Relaxed structures: P21/m Nb2Se3(10-1) on Im-3m W(100)

3 cells of Nb2Se3(10-1) on 10 of W(100), with [010] along [03-1]; the film is strained by +0.2% and −3.6% in the plane and +1.4% along its normal. The learned potential PET-MAD placed the film on the substrate, for up to three pairs of terminations. DFT then relaxed up to 6 Å on each side of the interface, with the rest of the substrate held and the rest of the film rigid, and the same atoms of each slab alone.

The interface (24 Nb, 36 Se and 80 W atoms), relaxed in r2SCAN+rVV10:
140
Lattice="3.1589 9.4765 0 -9.4765 3.1589 0 0 0 35.84" pbc="T T F"
W -4.732 1.579 6.655
W -1.573 1.579 6.655
W -7.891 4.738 6.655
W -4.732 4.738 6.655
W -1.573 4.738 6.655
W -7.891 7.897 6.655
W -4.732 7.897 6.655
W -1.573 7.897 6.655
W 1.586 7.897 6.655
W -4.732 11.056 6.655
W -9.474 3.159 8.05
W -6.315 3.159 8.05
W -3.156 3.159 8.05
W 0.002 3.159 8.05
W -6.315 6.318 8.05
W -3.156 6.318 8.05
W 0.002 6.318 8.05
W -6.315 9.477 8.05
W -3.156 9.477 8.05
W 0.002 9.477 8.05
W -4.738 1.58 9.7
W -1.579 1.579 9.7
W -7.897 4.738 9.7
W -4.738 4.738 9.7
W -1.579 4.738 9.7
W 1.58 4.738 9.7
W -4.738 7.897 9.7
W -1.579 7.897 9.7
W 1.58 7.897 9.7
W -4.738 11.056 9.7
W 0 0 11.244
W -6.318 3.159 11.244
W -3.159 3.159 11.244
W 0 3.159 11.244
W -6.318 6.318 11.244
W -3.159 6.318 11.244
W 0 6.318 11.244
W -6.318 9.476 11.244
W -3.159 9.477 11.244
W 0 9.476 11.244
W -4.744 1.582 12.835
W -1.574 1.579 12.826
W -7.889 4.746 12.847
W -4.737 4.746 12.844
W -1.575 4.742 12.84
W -1.579 7.895 12.843
W 1.581 7.893 12.835
W -4.735 11.057 12.845
W -7.892 7.899 12.851
W -4.738 7.898 12.851
W -3.156 3.165 14.344
W -0.006 9.48 14.348
W -9.461 3.174 14.365
W -6.314 3.158 14.394
W 0.015 3.173 14.388
W -6.309 6.329 14.412
W -3.154 6.321 14.404
W 0.001 6.325 14.408
W -6.312 9.479 14.401
W -3.166 9.474 14.399
W -1.596 1.594 15.945
W -4.741 4.73 16.011
W -1.575 4.746 16.018
W -7.87 4.766 16.021
W -7.892 7.907 16.038
W -4.717 7.901 16.047
W -1.571 7.907 16.029
W 1.592 7.917 15.972
W -1.585 11.031 15.998
W -4.732 11.055 16.019
W -3.179 3.17 17.33
W -9.426 3.235 17.397
W 0.037 9.471 17.38
W -6.343 3.111 17.539
W 0.044 3.116 17.474
W -3.152 6.311 17.51
W 0.04 6.398 17.549
W -6.338 9.492 17.55
W -6.253 6.388 17.598
W -3.305 9.509 17.551
Se -1.634 6.522 19.598
Se 1.741 7.045 19.551
Se -0.428 0.722 19.713
Se -2.72 3.313 19.741
Se 0.83 3.927 19.689
Se -0.691 9.633 19.74
Nb -7.466 4.719 19.808
Se -5.009 5.886 19.825
Nb -5.162 11.242 19.805
Se -5.863 2.652 19.959
Se -3.834 8.932 20.001
Nb -6.219 8.088 20.27
Nb -0.89 2.719 21.359
Nb 0.158 5.881 21.367
Nb 1.142 8.978 21.389
Nb -2.677 5.113 21.521
Nb -3.764 1.897 21.586
Nb -1.665 8.181 21.586
Nb -6.763 2.871 22.307
Se -7.979 5.079 22.425
Nb -5.67 6.191 22.367
Nb -4.698 9.176 22.441
Se -5.929 11.404 22.386
Se -7.063 8.281 22.702
Se -1.891 1.285 23.197
Se -4.452 3.915 23.236
Se -0.887 4.459 23.19
Se 0.177 7.583 23.233
Se -3.358 7.034 23.328
Se -2.337 10.21 23.293
Se -6.997 2.991 25.522
Se -5.944 6.15 25.522
Se -4.891 9.309 25.522
Se 0.066 2.393 25.676
Se 1.119 5.552 25.676
Se 2.172 8.711 25.676
Se -3.247 1.744 25.932
Se -2.194 4.903 25.932
Se -1.141 8.061 25.932
Nb -4.561 3.936 26.199
Nb -3.508 7.095 26.199
Nb -2.455 10.254 26.199
Nb -7.632 4.956 27.361
Nb -6.579 8.115 27.361
Nb -5.526 11.274 27.361
Nb -0.982 0.988 27.512
Nb 0.071 4.147 27.512
Nb 1.124 7.306 27.512
Nb -4.088 2.029 28.267
Nb -3.035 5.187 28.267
Nb -1.982 8.346 28.267
Se -5.347 4.199 28.712
Se -4.294 7.358 28.712
Se -3.241 10.517 28.712
Se -1.782 3.011 29.125
Se -0.729 6.17 29.125
Se 0.324 9.329 29.125
Se -8.698 3.561 29.245
Se -7.645 6.719 29.245
Se -6.592 9.878 29.245

The strained slab of P21/m Nb2Se3(10-1) alone (24 Nb and 36 Se atoms), relaxed in r2SCAN+rVV10:
60
Lattice="3.1589 9.4765 0 -9.4765 3.1589 0 0 0 23.04" pbc="T T F"
Se -2.605 3.326 6.648
Se -0.493 9.662 6.648
Se -0.101 0.747 6.72
Se 0.951 3.907 6.727
Se -1.564 6.499 6.666
Se 2.003 7.063 6.727
Se -6.019 2.72 7.185
Se -4.966 5.874 7.183
Se -3.91 9.041 7.183
Nb -7.3 4.9 7.624
Nb -6.241 8.059 7.626
Nb -5.193 11.221 7.624
Nb -0.842 2.751 8.392
Nb 0.21 5.907 8.39
Nb 1.262 9.064 8.392
Nb -3.74 1.958 8.548
Nb -2.688 5.08 8.528
Nb -1.612 8.309 8.528
Nb -6.8 2.978 9.691
Nb -5.742 6.138 9.694
Nb -4.691 9.292 9.694
Se -8.114 5.173 9.992
Se -7.061 8.33 9.994
Se -6.009 11.489 9.992
Se -1.941 1.36 10.224
Se -0.89 4.52 10.219
Se 0.163 7.677 10.219
Se -4.371 3.924 10.349
Se -3.32 7.084 10.341
Se -2.265 10.243 10.349
Se -6.964 3.032 12.659
Se -5.911 6.191 12.659
Se -4.858 9.35 12.659
Se 0.099 2.434 12.812
Se 1.152 5.593 12.812
Se 2.205 8.752 12.812
Se -3.214 1.785 13.068
Se -2.161 4.944 13.068
Se -1.108 8.102 13.068
Nb -4.527 3.977 13.335
Nb -3.475 7.136 13.335
Nb -2.422 10.295 13.335
Nb -7.598 4.997 14.498
Nb -6.545 8.156 14.498
Nb -5.493 11.315 14.498
Nb -0.949 1.03 14.649
Nb 0.104 4.188 14.649
Nb 1.157 7.347 14.649
Nb -4.055 2.07 15.404
Nb -3.002 5.228 15.404
Nb -1.949 8.387 15.404
Se -5.314 4.241 15.848
Se -4.261 7.399 15.848
Se -3.208 10.558 15.848
Se -1.749 3.052 16.262
Se -0.696 6.211 16.262
Se 0.357 9.37 16.262
Se -8.665 3.602 16.382
Se -7.612 6.761 16.382
Se -6.559 9.919 16.382
